Relaxed structures from a DFT study of an O vacancy holding one H in amorphous In-Ga-Zn oxide (In:Ga:Zn = 1:1:4)

They can include metastable forms and reference structures, such as a clean host or a free molecule. Learned potentials proposed many of the starting structures, and made any amorphous part.

A periodic cell (Ga12HIn12O83Zn48, charge +1), relaxed in r2SCAN:
156
Lattice="12.4919 0 0 0 12.4919 0 0 0 12.4919" pbc="T T T"
O 2.898 4.636 0.19
O 9.571 6.137 0.179
Zn 5.34 10.787 0.226
O 1.779 0.254 0.268
Ga 2.41 1.986 0.256
O 6.391 4.513 0.257
In 7.431 6.327 0.3
Zn 9.96 11 0.297
Zn 3.881 6.35 0.393
O 5.411 7.473 0.392
O 5.757 0.215 0.455
O 11.099 0.341 0.553
O 8.392 2.186 0.596
O 9.986 9.115 1.06
O 8.585 11.88 1.283
Ga 7.265 3.372 1.444
Zn 2.688 11.318 1.362
Zn 12.052 9.047 1.455
Zn 0.192 0 1.656
Zn 10.127 5.17 1.751
O 3.22 2.393 1.886
O 0.884 10.647 1.852
In 9.761 1.106 2.026
Ga 3.052 4.217 1.978
O 0.331 7.029 1.951
O 7.456 7.453 2.066
O 5.721 10.231 2.05
Zn 5.128 1.041 2.154
Zn 5.653 8.297 2.162
O 8.249 4.579 2.421
O 3.849 5.906 2.382
Ga 9.076 8.289 2.44
O 5.98 2.704 2.597
O 10.806 3.55 2.577
Zn 7.471 11.067 2.588
O 3.607 12.37 2.73
O 0.699 1.388 3.03
O 9.919 6.739 2.972
In 1.991 6.724 3.149
O 10.801 12.044 3.137
O 1.637 4.492 3.161
Zn 0.057 3.271 3.284
O 2.304 8.773 3.505
O 11.691 9.13 3.451
O 8.524 9.705 3.527
Zn 2.61 1.387 3.631
Zn 7.751 6.036 3.584
Ga 0.889 9.911 3.578
Zn 4.857 11.159 3.585
O 8.787 1.818 3.675
Zn 11.599 7.177 3.685
O 6.462 12.396 3.677
Zn 9.295 3.635 3.91
O 5.214 8.261 4.108
Zn 10.278 10.457 4.091
Zn 4.799 6.333 4.203
Zn 12.175 0.257 4.252
Ga 5.74 3.369 4.329
O 6.188 5.126 4.539
Ga 7.586 0.909 4.741
O 3.955 2.992 4.731
Zn 7.007 8.964 4.779
O 7.934 7.354 4.942
O 0.732 11.137 4.871
O 2.984 6.278 4.958
Zn 3.552 8.888 5.007
Zn 2.339 4.241 5.054
O 0.143 3.609 5.296
O 4.007 10.833 5.3
O 6.761 2.381 5.529
O 9.132 4.668 5.56
O 11.711 6.8 5.572
O 2.3 1.125 5.661
O 8.715 0.066 5.935
Zn 2.284 11.677 5.899
O 11.712 0.652 6.042
O 10.422 9.918 6.046
O 6.945 10.311 6.104
In 11.135 4.791 6.175
Zn 4.031 1.808 6.344
Zn 0.628 2.001 6.299
In 7.868 6.246 6.585
Ga 10.91 8.172 6.583
O 2.524 8.414 6.559
Ga 5.376 11.049 6.58
Zn 11.846 11.197 6.743
Ga 10.052 0.946 6.857
Zn 8.049 3.188 6.898
O 2.391 4.7 6.921
Ga 2.669 6.567 6.852
Zn 8.698 10.807 6.888
O 5.112 0.319 7.143
O 10.072 2.752 7.176
O 9.575 7.245 7.454
O 1.189 11.241 7.529
O 6.928 4.687 7.641
O 4.297 6.456 7.779
Zn 4.899 4.583 7.905
O 4.641 10.112 8.006
O 10.453 12.057 8.039
O 4.511 2.676 8.126
O 12.008 8.577 8.054
O 11.834 4.892 8.184
In 1.551 9.22 8.174
O 7.75 1.775 8.275
O 0.542 2.199 8.287
Zn 1.203 4.119 8.255
O 6.958 7.401 8.254
Zn 5.153 8.242 8.276
Ga 5.971 1.492 8.587
Zn 0.89 0.296 8.714
Zn 11.217 3.017 8.729
O 1.677 6.99 8.689
O 8.34 10.26 8.834
Zn 4 11.72 8.802
In 12.1 6.754 9.216
In 8.712 8.239 9.157
O 2.746 0.45 9.519
Zn 3.112 2.44 9.594
In 7.039 5.639 9.599
Zn 9.853 11.562 9.738
O 5.604 12.408 9.723
O 2.337 4.266 9.816
In 3.307 6.272 9.873
Zn 7.162 11.353 9.868
O 5.083 5.114 10.066
O 4.367 8.17 10.1
O 1.648 9.94 10.142
O 8.649 4.491 10.206
O 10.266 7.269 10.172
In 8.417 2.359 10.256
O 10.539 2.474 10.409
O 0.097 12.194 10.421
O 6.295 2.406 10.455
O 8.431 0.158 10.716
Zn 12.297 10.172 10.834
O 7.468 7.361 10.905
Zn 10.19 5.323 11.009
O 10.371 10.284 11.049
Zn 2.102 11.789 11.041
O 12.253 5.634 11.118
Zn 5.182 0.977 11.301
Zn 5.867 8.463 11.256
Zn 2.929 8.966 11.268
In 11.908 1.362 11.45
H 6.357 10.12 11.433
O 3.76 2.26 11.492
Zn 5.14 3.753 11.455
Zn 1.283 4.427 11.464
O 2.463 7.134 11.744
Zn 10.343 8.095 11.919
O 12.299 8.616 12.078
O 0.807 2.712 12.166
O 3.473 10.581 12.218
Zn 0.636 6.901 12.442
Zn 7.65 0.468 12.483

A periodic cell (Ga12HIn12O83Zn48, charge +1), relaxed in HSE06:
156
Lattice="12.4919 0 0 0 12.4919 0 0 0 12.4919" pbc="T T T"
Ga 2.398 2.016 0.215
O 2.809 4.661 0.203
O 9.55 6.141 0.181
Zn 5.332 10.816 0.236
O 1.805 0.276 0.283
O 6.42 4.501 0.267
In 7.421 6.326 0.298
Zn 9.95 10.984 0.294
O 5.735 0.248 0.415
Zn 3.854 6.359 0.392
O 5.407 7.464 0.387
O 11.094 0.347 0.578
O 8.409 2.161 0.665
O 9.983 9.108 1.064
O 8.555 11.855 1.256
Zn 2.683 11.316 1.364
Ga 7.283 3.367 1.465
Zn 12.049 9.04 1.467
Zn 0.214 0.028 1.641
O 3.214 2.418 1.85
Zn 10.12 5.196 1.763
O 0.88 10.662 1.861
Zn 4.984 1.153 2.01
Ga 3.006 4.237 1.969
O 0.343 7.026 1.963
O 5.715 10.249 2.047
In 9.718 1.03 2.052
O 7.444 7.441 2.057
Zn 5.65 8.317 2.148
O 8.255 4.563 2.449
O 3.816 5.914 2.369
Ga 9.06 8.278 2.428
O 5.997 2.667 2.591
O 10.836 3.633 2.622
Zn 7.477 11.053 2.6
O 3.606 12.403 2.716
O 0.69 1.391 3.046
O 9.907 6.754 2.981
O 10.774 12.009 3.148
O 1.639 4.495 3.187
In 1.989 6.733 3.158
Zn 0.058 3.28 3.319
O 2.286 8.772 3.506
O 11.698 9.124 3.459
O 8.518 9.675 3.531
Zn 2.594 1.389 3.646
Zn 7.716 6.02 3.584
Ga 0.884 9.916 3.578
Zn 4.888 11.252 3.586
O 8.857 1.786 3.734
Zn 11.585 7.177 3.69
O 6.542 12.325 3.769
Zn 9.323 3.627 3.915
O 5.199 8.248 4.089
Zn 10.273 10.418 4.103
Zn 12.153 0.237 4.24
Zn 4.787 6.327 4.189
Ga 5.739 3.333 4.314
O 6.149 5.092 4.496
O 3.953 2.959 4.715
Ga 7.625 0.895 4.782
Zn 6.986 8.938 4.769
O 0.726 11.133 4.872
O 2.977 6.285 4.956
O 7.889 7.319 4.952
Zn 3.547 8.901 4.991
Zn 2.362 4.247 5.059
O 0.146 3.614 5.33
O 4.004 10.841 5.279
O 6.78 2.378 5.517
O 9.156 4.665 5.588
O 11.699 6.801 5.579
O 2.294 1.12 5.672
Zn 2.273 11.674 5.898
O 8.72 0.05 6.011
O 11.705 0.649 6.027
O 10.423 9.917 6.072
O 6.915 10.25 6.132
In 11.15 4.797 6.183
Zn 4.023 1.798 6.343
Zn 0.616 1.988 6.309
In 7.906 6.252 6.603
Ga 10.924 8.173 6.597
O 2.532 8.413 6.564
Ga 5.361 11.035 6.566
Zn 11.849 11.21 6.757
Ga 10.073 0.933 6.89
Zn 8.063 3.202 6.882
O 2.413 4.708 6.919
Ga 2.683 6.572 6.852
Zn 8.66 10.763 6.869
O 5.112 0.307 7.126
O 10.077 2.737 7.195
O 9.573 7.273 7.459
O 1.197 11.233 7.536
O 6.943 4.707 7.636
O 4.304 6.456 7.782
Zn 4.92 4.584 7.904
O 4.618 10.109 7.989
O 4.522 2.67 8.12
O 12.027 8.557 8.059
O 10.569 12.12 8.111
Zn 1.211 4.133 8.238
O 11.839 4.902 8.185
In 1.554 9.215 8.165
O 7.739 1.788 8.254
O 0.564 2.202 8.294
O 6.977 7.403 8.268
Zn 5.158 8.243 8.268
Ga 5.973 1.474 8.554
Zn 0.88 0.284 8.74
Zn 11.241 3.009 8.726
O 1.683 6.986 8.687
O 8.355 10.262 8.835
Zn 4.002 11.724 8.788
In 12.113 6.752 9.221
In 8.718 8.246 9.159
O 2.754 0.45 9.53
Zn 3.112 2.45 9.584
In 7.049 5.65 9.589
Zn 9.843 11.559 9.735
O 5.614 12.406 9.689
O 2.341 4.28 9.805
In 3.313 6.273 9.861
Zn 7.162 11.336 9.902
O 5.1 5.128 10.064
O 4.374 8.165 10.089
O 1.647 9.937 10.123
In 8.424 2.356 10.195
O 8.639 4.487 10.193
O 10.271 7.281 10.159
O 6.322 2.388 10.449
O 10.528 2.452 10.395
O 0.12 12.2 10.468
O 8.423 0.165 10.709
Zn 12.303 10.172 10.838
O 7.478 7.35 10.908
Zn 10.163 5.351 11.006
O 10.375 10.283 11.047
O 12.246 5.657 11.113
Zn 2.105 11.798 11.054
Zn 5.159 0.976 11.247
Zn 5.87 8.435 11.247
Zn 2.937 8.975 11.24
Zn 5.212 3.745 11.423
Zn 1.253 4.423 11.431
H 6.36 10.128 11.416
In 11.866 1.352 11.459
O 3.772 2.293 11.482
O 2.471 7.143 11.719
Zn 10.352 8.106 11.912
O 0.79 2.693 12.111
O 12.3 8.622 12.091
O 3.471 10.584 12.217
Zn 0.653 6.915 12.442
Zn 7.643 0.496 12.477

A periodic cell (Ga12In12O84Zn48), relaxed in r2SCAN:
156
Lattice="12.4919 0 0 0 12.4919 0 0 0 12.4919" pbc="T T T"
Ga 2.462 2.077 0.146
Zn 0.614 7.021 0.072
O 1.905 0.32 0.245
O 2.881 4.668 0.189
Zn 5.411 10.842 0.228
O 6.441 4.439 0.32
O 9.645 5.922 0.285
O 5.739 0.304 0.426
In 7.45 6.254 0.361
Zn 3.838 6.394 0.384
O 5.398 7.455 0.378
O 8.425 2.101 0.693
O 11.29 0.91 0.781
O 9.666 8.984 0.937
O 8.502 11.712 1.077
Zn 2.735 11.344 1.348
Zn 11.638 9.577 1.362
Ga 7.332 3.318 1.51
Zn 0.376 0.241 1.58
O 3.267 2.418 1.809
O 0.839 10.805 1.805
In 9.65 0.789 1.982
Zn 4.962 1.173 1.992
Ga 3.077 4.24 1.966
Zn 10.194 5.263 2.018
O 0.276 6.756 1.999
O 7.341 7.341 2.142
Zn 5.567 8.302 2.119
O 5.686 10.247 2.079
O 3.827 5.943 2.376
O 8.333 4.486 2.533
Ga 8.907 8.28 2.473
Zn 7.446 11.073 2.543
O 6.032 2.625 2.622
O 3.605 12.415 2.746
O 0.746 1.455 3.14
O 9.802 6.851 3.115
O 10.729 11.872 3.115
O 1.752 4.43 3.236
In 1.949 6.668 3.185
O 11.617 9.164 3.286
O 2.211 8.748 3.432
Zn 0.155 3.285 3.499
O 11.023 4.264 3.491
Ga 0.828 9.919 3.458
Zn 11.6 7.206 3.583
O 8.425 9.699 3.556
Zn 4.908 11.275 3.609
Zn 2.662 1.42 3.713
O 8.984 1.724 3.715
Zn 7.728 5.959 3.69
O 6.591 12.339 3.765
Zn 12.119 0.188 4.131
Zn 9.251 3.565 4.081
O 5.093 8.259 4.051
Zn 10.202 10.365 4.143
Zn 4.783 6.336 4.186
Ga 5.749 3.293 4.332
O 6.102 5.06 4.476
O 3.969 2.877 4.728
Zn 6.84 8.943 4.729
Ga 7.697 0.891 4.78
O 0.695 11.086 4.827
Zn 3.456 8.925 4.94
O 2.964 6.293 4.995
O 7.726 7.333 5.009
Zn 2.454 4.239 5.151
O 3.969 10.845 5.269
O 6.9 2.412 5.487
O 0.439 3.655 5.527
O 11.729 6.897 5.511
O 2.32 1.064 5.721
O 9.093 4.753 5.696
O 11.724 0.666 5.921
In 11.21 4.835 5.937
Zn 2.236 11.627 5.891
O 8.779 0.027 6.026
O 10.431 9.948 6.071
O 6.817 10.251 6.088
Zn 4.006 1.784 6.41
Zn 0.67 1.914 6.372
O 2.472 8.468 6.532
Ga 10.97 8.203 6.61
Ga 5.292 11.055 6.592
In 7.925 6.386 6.731
Zn 11.872 11.221 6.66
Zn 8.567 10.72 6.771
Ga 10.134 0.956 6.871
Zn 8.079 3.316 6.906
Ga 2.766 6.648 6.884
O 2.752 4.708 7.03
O 5.147 0.334 7.118
O 10.124 2.764 7.122
O 9.593 7.418 7.514
O 1.159 11.24 7.539
O 6.885 4.796 7.668
O 4.382 6.619 7.82
Zn 4.832 4.631 7.891
O 11.921 4.953 8.038
O 4.528 10.157 8.029
Zn 1.279 4.18 8.135
O 12.026 8.588 8.11
O 7.753 1.854 8.21
O 4.515 2.665 8.156
In 1.562 9.244 8.211
O 10.838 12.319 8.189
O 0.59 2.214 8.345
O 7.061 7.567 8.423
Zn 5.225 8.35 8.355
Ga 5.992 1.51 8.576
Zn 11.286 3.118 8.636
O 1.716 7.01 8.672
O 8.346 10.401 8.681
Zn 0.647 0.238 8.78
Zn 3.937 11.785 8.831
In 12.119 6.723 9.22
In 8.892 8.434 9.31
O 2.614 0.441 9.531
Zn 3.011 2.448 9.549
In 7.059 5.742 9.624
Zn 9.825 11.61 9.611
O 5.593 12.436 9.678
O 2.335 4.333 9.777
In 3.336 6.327 9.893
Zn 7.132 11.316 9.907
O 5.105 5.171 10.096
In 8.457 2.402 10.152
O 8.6 4.507 10.223
O 10.287 7.126 10.204
O 4.402 8.227 10.17
O 1.527 9.922 10.215
O 10.588 2.734 10.387
O 6.355 2.386 10.456
O 8.51 0.248 10.641
O 12.442 12.144 10.584
O 10.078 10.018 10.73
Zn 12.085 10.109 10.835
Zn 10.236 5.139 11.031
O 7.59 7.308 11.036
Zn 1.993 11.771 11.051
Zn 5.153 0.981 11.244
O 12.284 5.7 11.166
Zn 5.981 8.438 11.263
Zn 2.946 9.016 11.288
In 11.835 1.474 11.419
O 3.805 2.332 11.398
Zn 5.248 3.758 11.41
Zn 1.302 4.514 11.434
O 6.875 10.188 11.529
O 2.407 7.199 11.762
O 0.874 2.739 12.007
Zn 10.362 7.711 12.065
O 12.127 8.692 12.223
Zn 8.803 10.309 12.233
O 3.528 10.602 12.226
Zn 7.625 0.519 12.377

A periodic cell (Ga12HIn12O83Zn48, charge -1), relaxed in r2SCAN:
156
Lattice="12.4919 0 0 0 12.4919 0 0 0 12.4919" pbc="T T T"
Ga 2.528 2.077 0.142
Zn 0.629 6.966 0.125
O 1.885 0.347 0.248
O 2.957 4.631 0.193
O 9.627 5.84 0.294
O 5.654 0.188 0.438
In 7.39 6.252 0.417
Zn 3.871 6.362 0.404
O 5.389 7.434 0.427
Zn 5.234 10.768 0.358
O 6.394 4.457 0.476
O 11.262 0.928 0.785
O 8.473 2.103 0.827
O 9.633 9.023 0.834
O 8.431 11.705 0.896
Zn 11.583 9.639 1.318
Zn 2.692 11.38 1.397
Zn 0.358 0.271 1.556
Ga 7.353 3.319 1.581
O 3.31 2.4 1.816
O 0.793 10.823 1.785
In 9.6 0.722 1.968
Zn 5.004 1.133 2.002
Ga 3.109 4.221 1.981
Zn 10.187 5.261 2.048
O 0.26 6.681 2.033
O 7.34 7.371 2.173
Zn 5.539 8.3 2.155
O 5.577 10.239 2.253
O 3.815 5.926 2.412
Ga 8.905 8.338 2.408
Zn 7.383 11.071 2.394
O 8.345 4.492 2.617
O 6.05 2.591 2.67
O 3.584 12.42 2.786
O 0.713 1.471 3.121
O 9.808 6.907 3.052
O 10.67 11.807 3.073
O 1.763 4.388 3.232
In 1.932 6.629 3.212
O 11.584 9.173 3.231
O 2.163 8.719 3.42
Ga 0.789 9.909 3.43
Zn 0.142 3.296 3.499
O 8.389 9.745 3.49
O 11.035 4.313 3.552
Zn 11.584 7.245 3.599
Zn 2.633 1.438 3.677
Zn 7.742 6.003 3.715
Zn 4.916 11.344 3.715
O 6.622 12.371 3.688
O 9.06 1.714 3.756
Zn 12.062 0.167 4.056
Zn 9.274 3.559 4.131
O 5.1 8.207 4.108
Zn 4.778 6.303 4.215
Zn 10.146 10.345 4.201
Ga 5.763 3.293 4.359
O 6.125 5.059 4.492
Ga 7.712 0.9 4.745
O 3.974 2.894 4.729
Zn 6.874 8.969 4.72
O 0.692 11.118 4.765
Zn 3.438 8.884 4.902
O 2.948 6.251 5.024
O 7.793 7.372 5.029
Zn 2.461 4.231 5.164
O 3.886 10.802 5.276
O 6.914 2.403 5.51
O 0.458 3.698 5.535
O 11.734 6.947 5.53
O 2.272 1.089 5.681
O 11.698 0.716 5.825
O 9.137 4.773 5.751
In 11.249 4.909 5.92
Zn 2.204 11.654 5.855
O 8.751 0.028 6.023
O 10.593 9.936 6.035
O 6.723 10.237 6.119
Zn 0.626 1.936 6.339
Zn 3.921 1.802 6.388
O 2.474 8.42 6.508
Ga 5.156 10.95 6.629
Zn 11.911 11.234 6.624
Ga 11.008 8.254 6.673
Ga 10.146 0.929 6.831
In 7.972 6.445 6.767
O 5.116 0.286 6.928
Zn 8.073 3.355 6.926
Ga 2.797 6.622 6.925
O 2.825 4.665 7.059
O 10.041 2.705 7.222
Zn 8.191 11.024 7.163
O 1.196 11.244 7.524
O 6.865 4.837 7.627
O 9.615 7.5 7.593
Zn 4.849 4.581 7.886
O 4.401 6.609 7.884
O 11.948 4.966 8.029
Zn 1.308 4.179 8.141
O 4.366 10.102 8.084
O 10.982 12.371 8.126
O 4.524 2.579 8.15
O 12.1 8.573 8.184
In 1.635 9.246 8.184
Ga 5.939 1.3 8.281
O 7.599 1.962 8.274
O 0.604 2.247 8.308
O 7.073 7.589 8.429
Zn 5.252 8.344 8.438
Zn 11.297 3.137 8.623
Zn 0.656 0.278 8.74
O 1.766 6.98 8.696
Zn 3.936 11.685 9.027
In 12.137 6.703 9.258
In 8.867 8.471 9.42
Zn 7.566 11.472 9.458
O 2.615 0.409 9.579
Zn 3.055 2.43 9.567
In 7.02 5.744 9.61
O 5.693 12.429 9.591
O 2.353 4.297 9.79
Zn 10.331 11.88 9.834
In 3.395 6.284 9.924
In 8.478 2.423 10.131
O 8.584 4.505 10.114
O 5.119 5.009 10.089
O 1.535 9.91 10.213
O 10.286 7.107 10.25
O 4.466 8.197 10.253
O 10.63 2.902 10.433
O 7.642 9.815 10.518
O 10.286 10.066 10.516
O 12.355 12.319 10.541
O 8.731 0.297 10.591
Zn 12.149 9.771 10.683
Zn 10.206 5.077 11.019
O 6.647 2.214 11.123
O 7.516 7.175 11.079
Zn 1.862 11.769 11.083
Zn 5.182 0.876 11.196
O 12.316 5.689 11.183
Zn 6.088 8.569 11.324
Zn 2.965 8.97 11.32
O 3.872 2.279 11.383
In 11.854 1.628 11.485
Zn 5.359 3.68 11.503
Zn 1.356 4.543 11.455
O 2.414 7.155 11.777
Zn 8.853 10.35 12.008
O 0.926 2.8 12.108
Zn 10.367 7.6 12.137
Zn 7.57 0.678 12.299
O 12.124 8.606 12.268
O 3.387 10.592 12.256
H 6.427 9.837 12.398

A periodic cell (Ga12HIn12O83Zn48, charge -1), relaxed in HSE06:
156
Lattice="12.4919 0 0 0 12.4919 0 0 0 12.4919" pbc="T T T"
Ga 2.521 2.088 0.139
Zn 0.643 6.966 0.125
O 2.931 4.645 0.202
O 1.882 0.36 0.252
O 9.612 5.832 0.29
O 5.662 0.196 0.433
In 7.377 6.247 0.417
Zn 3.858 6.375 0.411
O 5.393 7.426 0.434
Zn 5.227 10.782 0.363
O 6.409 4.452 0.483
O 11.259 0.956 0.79
O 8.473 2.099 0.848
O 9.632 9.008 0.831
O 8.441 11.704 0.906
Zn 11.587 9.621 1.313
Zn 2.679 11.388 1.389
Zn 0.351 0.283 1.552
Ga 7.356 3.314 1.593
O 3.299 2.416 1.809
O 0.788 10.829 1.786
In 9.606 0.722 1.969
Zn 4.989 1.149 1.981
Ga 3.088 4.231 1.978
O 0.292 6.693 2.045
Zn 10.162 5.254 2.052
O 7.346 7.356 2.168
Zn 5.551 8.308 2.154
O 5.583 10.243 2.248
O 3.8 5.931 2.411
Ga 8.905 8.324 2.399
Zn 7.392 11.067 2.406
O 8.344 4.479 2.634
O 6.049 2.586 2.669
O 3.589 12.429 2.777
O 9.814 6.907 3.045
O 0.704 1.474 3.125
O 10.672 11.818 3.076
O 1.766 4.4 3.243
In 1.946 6.642 3.22
O 11.591 9.173 3.222
O 2.152 8.724 3.438
Ga 0.786 9.918 3.426
Zn 0.149 3.308 3.502
O 8.398 9.723 3.484
O 11.038 4.316 3.551
Zn 11.584 7.247 3.59
Zn 2.624 1.434 3.674
O 9.068 1.709 3.75
Zn 7.72 5.993 3.712
Zn 4.922 11.359 3.706
O 6.64 12.364 3.702
Zn 12.06 0.172 4.069
Zn 9.292 3.555 4.138
O 5.101 8.205 4.106
Zn 4.769 6.306 4.214
Zn 10.154 10.338 4.187
Ga 5.762 3.284 4.354
O 6.105 5.048 4.471
Ga 7.726 0.903 4.741
O 3.978 2.894 4.735
Zn 6.886 8.949 4.727
O 0.697 11.124 4.757
Zn 3.438 8.89 4.906
O 2.943 6.266 5.029
O 7.779 7.341 5.044
Zn 2.466 4.241 5.165
O 3.892 10.807 5.271
O 6.924 2.405 5.496
O 0.45 3.708 5.541
O 11.731 6.949 5.528
O 2.27 1.091 5.681
O 11.695 0.719 5.835
O 9.169 4.766 5.776
In 11.264 4.927 5.915
Zn 2.203 11.654 5.854
O 8.755 0.033 6.022
O 10.631 9.924 6.015
O 6.718 10.238 6.101
Zn 0.622 1.941 6.334
Zn 3.921 1.797 6.384
O 2.493 8.423 6.532
Ga 5.16 10.947 6.622
Zn 11.917 11.238 6.623
Ga 11.012 8.252 6.673
Ga 10.146 0.915 6.843
In 7.995 6.438 6.777
O 5.1 0.277 6.945
Zn 8.07 3.348 6.934
Ga 2.8 6.625 6.934
O 2.82 4.677 7.054
Zn 8.173 11.032 7.158
O 10.018 2.675 7.256
O 1.201 11.232 7.526
O 6.873 4.847 7.622
O 9.603 7.532 7.585
Zn 4.852 4.582 7.893
O 4.399 6.604 7.892
O 11.943 4.972 8.027
O 4.52 2.578 8.15
Zn 1.307 4.185 8.138
O 4.395 10.107 8.081
O 10.988 12.354 8.125
O 12.102 8.544 8.187
In 1.613 9.237 8.181
Ga 5.925 1.295 8.287
O 7.574 1.964 8.283
O 0.605 2.253 8.3
O 7.084 7.573 8.436
Zn 5.257 8.338 8.438
Zn 11.296 3.136 8.619
Zn 0.654 0.279 8.745
O 1.764 6.976 8.698
Zn 3.946 11.691 9.015
In 12.14 6.688 9.264
In 8.866 8.466 9.418
Zn 7.554 11.462 9.477
O 2.615 0.404 9.58
Zn 3.059 2.431 9.571
In 7.02 5.738 9.604
O 5.683 12.441 9.604
O 2.36 4.307 9.782
Zn 10.334 11.88 9.837
In 3.396 6.289 9.916
In 8.472 2.414 10.117
O 8.569 4.49 10.095
O 5.122 5.021 10.092
O 10.283 7.101 10.236
O 4.466 8.19 10.249
O 1.527 9.908 10.198
O 10.619 2.897 10.432
O 7.656 9.792 10.524
O 10.291 10.066 10.516
O 12.349 12.352 10.548
O 8.735 0.303 10.593
Zn 12.147 9.744 10.682
Zn 10.173 5.074 11.016
O 6.66 2.22 11.128
O 7.511 7.144 11.083
Zn 1.851 11.782 11.082
Zn 5.187 0.899 11.204
O 12.32 5.699 11.179
Zn 6.092 8.544 11.321
Zn 2.967 8.979 11.301
O 3.869 2.293 11.388
Zn 1.355 4.539 11.439
In 11.839 1.644 11.493
Zn 5.379 3.686 11.498
O 2.425 7.16 11.766
Zn 8.857 10.343 12.014
O 0.923 2.797 12.09
Zn 10.361 7.587 12.127
Zn 7.584 0.682 12.307
O 12.118 8.59 12.266
O 3.381 10.597 12.253
H 6.419 9.848 12.372

A periodic cell (Ga12HIn12O83Zn48, charge +1), relaxed in r2SCAN:
156
Lattice="12.4919 0 0 0 12.4919 0 0 0 12.4919" pbc="T T T"
O 6.377 4.436 0.211
O 2.865 4.607 0.19
O 9.53 6.105 0.178
Zn 5.399 10.642 0.223
O 1.788 0.271 0.32
Ga 2.402 1.999 0.251
In 7.378 6.312 0.3
Zn 9.923 10.955 0.302
O 5.704 0.171 0.439
Zn 3.867 6.315 0.387
O 5.415 7.387 0.416
O 8.317 2.138 0.498
O 11.079 0.338 0.568
O 9.962 9.078 1.088
O 8.569 11.849 1.311
Ga 7.237 3.325 1.433
Zn 2.696 11.31 1.401
Zn 12.032 9.047 1.469
Zn 0.198 0.009 1.639
Zn 10.097 5.153 1.748
O 3.249 2.392 1.874
O 0.865 10.649 1.866
Zn 4.998 1.094 2.031
In 9.725 1.074 2.024
Ga 3.032 4.212 1.983
O 0.329 7.005 1.98
O 7.434 7.407 2.099
O 5.694 10.221 2.133
Zn 5.63 8.285 2.156
O 8.223 4.526 2.42
O 3.838 5.88 2.39
Ga 9.05 8.245 2.466
O 6.015 2.614 2.629
O 10.79 3.528 2.558
Zn 7.459 11.025 2.622
O 3.591 12.387 2.769
O 0.702 1.394 3.031
O 9.909 6.697 2.997
O 10.777 12.033 3.14
O 1.63 4.462 3.177
In 2.003 6.731 3.159
Zn 0.038 3.264 3.283
O 2.307 8.783 3.505
O 11.691 9.117 3.462
Zn 7.701 5.979 3.593
O 8.52 9.659 3.574
Ga 0.885 9.909 3.589
Zn 4.874 11.222 3.623
Zn 2.597 1.393 3.655
O 8.799 1.799 3.705
Zn 11.595 7.165 3.684
O 6.537 12.306 3.816
Zn 9.313 3.626 3.909
O 5.173 8.21 4.118
Zn 10.283 10.436 4.068
Zn 12.163 0.258 4.226
Zn 4.8 6.285 4.219
Ga 5.749 3.28 4.356
O 6.164 5.043 4.555
O 3.95 2.928 4.73
Ga 7.648 0.863 4.804
Zn 6.94 8.917 4.763
O 7.867 7.302 4.949
O 0.715 11.137 4.886
O 2.979 6.252 4.96
Zn 3.548 8.9 5.016
Zn 2.339 4.236 5.056
O 0.103 3.601 5.298
O 3.997 10.87 5.33
O 6.786 2.328 5.619
O 9.161 4.654 5.582
O 11.711 6.837 5.589
O 2.259 1.118 5.692
Zn 2.267 11.668 5.922
O 8.769 0.012 6.021
O 11.7 0.673 6.003
O 10.461 9.952 6.049
O 6.866 10.231 6.144
In 11.169 4.845 6.175
Zn 0.596 2.013 6.332
Zn 3.939 1.797 6.376
O 2.438 8.407 6.513
In 7.905 6.269 6.636
Ga 10.938 8.208 6.62
Ga 5.33 11.026 6.638
Zn 8.673 10.662 6.734
Zn 11.897 11.217 6.719
Ga 2.631 6.576 6.847
Ga 10.103 0.905 6.935
Zn 8.127 3.217 6.86
O 2.327 4.714 6.913
O 9.993 2.706 7.267
O 5.089 0.306 7.353
O 9.547 7.358 7.47
O 1.216 11.252 7.561
O 6.979 4.649 7.68
O 4.278 6.494 7.754
Zn 4.917 4.675 7.869
O 4.457 2.783 8.035
O 4.488 10.076 7.993
O 12.022 8.605 8.093
O 11.797 4.914 8.199
In 1.585 9.223 8.192
O 10.802 12.255 8.22
O 0.518 2.209 8.32
Zn 1.169 4.143 8.275
O 6.959 7.423 8.269
Zn 5.151 8.257 8.337
O 7.748 1.43 8.364
Ga 5.96 1.753 8.432
O 1.668 6.978 8.698
O 8.492 10.406 8.707
Zn 0.774 0.271 8.76
Zn 11.192 3.037 8.768
Zn 3.959 11.7 8.843
In 8.678 8.354 9.207
Zn 7.537 12.056 9.238
In 12.083 6.783 9.253
O 2.753 0.461 9.558
Zn 3.051 2.44 9.6
In 7.026 5.702 9.637
Zn 10.022 11.507 9.744
O 2.322 4.26 9.825
In 3.303 6.271 9.889
O 5.079 5.064 10.021
O 5.678 11.851 9.996
O 4.401 8.119 10.149
O 10.216 7.25 10.169
O 1.66 9.912 10.165
O 6.191 2.237 10.31
O 8.56 4.459 10.277
In 8.423 2.368 10.48
O 10.568 2.63 10.512
H 5.748 10.998 10.505
O 0.121 12.172 10.521
O 8.589 0.232 10.771
O 7.45 7.405 10.925
Zn 12.325 10.115 10.883
Zn 10.171 5.274 11.014
O 12.23 5.637 11.13
O 10.381 10.227 11.072
Zn 2.099 11.776 11.096
Zn 5.098 0.839 11.245
Zn 2.988 8.965 11.294
Zn 5.12 3.7 11.409
Zn 5.895 8.618 11.374
In 11.877 1.373 11.47
O 3.769 2.224 11.487
Zn 1.248 4.43 11.467
O 2.454 7.129 11.762
Zn 10.307 8.028 11.95
O 12.264 8.568 12.108
O 0.8 2.709 12.165
O 3.436 10.601 12.249
Zn 7.589 0.321 12.465
Zn 0.643 6.886 12.472
